Relaxed point defects in Ho5Pt2Te2 (Cmcm)

Each is one defect in a periodic cell, named by the atoms that it adds and removes. Nearby atoms may have rearranged, and its site needn't be the most stable one. Unless it was free, the lattice is the bulk crystal's, which may come from another functional.

One Pt vacancy (Ho30Pt11Te12), relaxed in r2SCAN:
53
Lattice="-6.1388 -7.7607 0 0 -15.5213 0 0 -31.0427 14.7554" pbc="T T T"
Te -4.048 -13.712 0.556
Te 0 -13.746 0.587
Te -2.091 -5.952 0.556
Ho -4.074 -23.877 1.851
Ho 0 -19.387 1.857
Ho -4.025 -19.204 1.918
Ho -2.065 -16.116 1.851
Ho -2.114 -11.443 1.918
Ho 0 -8.3 1.902
Pt -4.226 -26.25 3.689
Pt -2.083 -24.396 3.689
Ho -2.062 -21.569 3.689
Pt -1.913 -18.49 3.689
Pt -4.056 -16.636 3.689
Ho -4.076 -13.809 3.689
Ho 0 -13.646 3.689
Pt 0 -10.857 3.689
Ho -2.114 -26.964 5.46
Ho -4.074 -23.877 5.527
Ho 0 -23.821 5.475
Ho 0 -19.387 5.521
Ho -4.025 -19.204 5.46
Ho -2.065 -16.116 5.527
Te 0 -29.268 6.791
Te -4.048 -29.234 6.822
Te -2.091 -21.473 6.822
Te -4.082 -32.842 7.93
Te -2.057 -25.082 7.93
Te 0 -17.354 7.896
Ho -4.096 -38.269 9.255
Ho -2.059 -35.045 9.274
Ho -2.043 -30.509 9.255
Ho -4.08 -27.284 9.274
Ho 0 -27.281 9.263
Ho 0 -22.719 9.272
Ho -2.032 -40.543 11.067
Pt -2.058 -37.666 11.067
Pt -4.108 -35.696 11.067
Pt 0 -35.689 11.067
Ho -4.106 -32.782 11.067
Ho 0 -32.795 11.067
Pt -4.081 -29.906 11.067
Pt 0 -29.922 11.067
Pt -2.031 -27.935 11.067
Ho -4.08 -42.806 12.859
Ho -4.096 -38.269 12.878
Ho 0 -38.241 12.861
Ho -2.059 -35.045 12.859
Ho -2.043 -30.509 12.878
Ho 0 -27.281 12.87
Te -4.082 -48.364 14.203
Te -2.057 -40.603 14.203
Te 0 -32.875 14.237
